Relaxed structures: Bi2Te2S on Sb2Te3

In the stack, the two sheets are strained by up to about 3% to share a cell.

The stack (Bi14S7Sb14Te35), relaxed in r2SCAN+rVV10:
70
Lattice="11.2517 0 0 -5.6258 9.7442 0 0 0 32.0208" pbc="T T F"
Te 0 -0.001 6.993
Te 7.232 1.39 6.993
Te 3.215 2.787 6.993
Te -0.801 4.174 6.992
Te 6.431 5.569 6.993
Te 2.41 6.962 6.993
Te -1.611 8.351 6.993
Sb 4.826 0.931 8.696
Sb 0.801 2.322 8.693
Sb 8.033 3.712 8.697
Sb 4.019 5.099 8.695
Sb 0.001 6.497 8.696
Sb -4.016 7.888 8.689
Sb 3.213 9.28 8.693
Te 2.408 0.467 10.695
Te 9.644 1.851 10.69
Te 5.627 3.25 10.679
Te 1.608 4.643 10.69
Te -2.408 6.03 10.691
Te 4.823 7.425 10.696
Te 0.799 8.815 10.687
Sb 7.235 1.391 12.694
Sb 3.213 2.779 12.687
Sb -0.808 4.173 12.674
Sb 6.43 5.573 12.69
Sb 2.419 6.962 12.674
Sb -1.613 8.357 12.68
Sb -5.624 9.741 12.686
Te 4.817 0.93 14.405
Te 0.827 2.32 14.391
Te 8.039 3.696 14.4
Te 4.025 5.121 14.39
Te -0.011 6.489 14.357
Te -4.025 7.877 14.407
Te 3.203 9.294 14.401
Te 6.745 1.101 17.961
Te -0.512 2.493 17.974
Te 3.52 3.867 17.975
Te 7.541 5.283 17.966
Te 0.319 6.671 18.007
Te 4.335 8.047 17.964
Te -2.9 9.458 17.96
Bi 0.31 0.167 19.749
Bi 4.328 1.56 19.748
Bi 8.345 2.952 19.748
Bi 5.134 5.741 19.749
Bi 1.115 4.341 19.765
Bi -2.109 7.133 19.758
Bi 1.922 8.528 19.759
S 9.154 0.638 21.494
S 1.915 2.024 21.494
S 5.935 3.415 21.501
S -1.294 4.815 21.496
S 2.719 6.202 21.493
S 6.741 7.595 21.488
S -0.49 8.985 21.497
Bi 6.738 1.1 23.239
Bi -0.494 2.491 23.242
Bi 3.528 3.882 23.24
Bi 7.544 5.271 23.241
Bi 0.309 6.666 23.24
Bi 4.327 8.059 23.244
Bi -2.903 9.45 23.243
Te 0.31 0.17 25.015
Te 4.329 1.561 25.016
Te 8.347 2.955 25.016
Te 1.113 4.346 25.017
Te 5.132 5.738 25.016
Te -2.102 7.131 25.016
Te 1.919 8.522 25.016
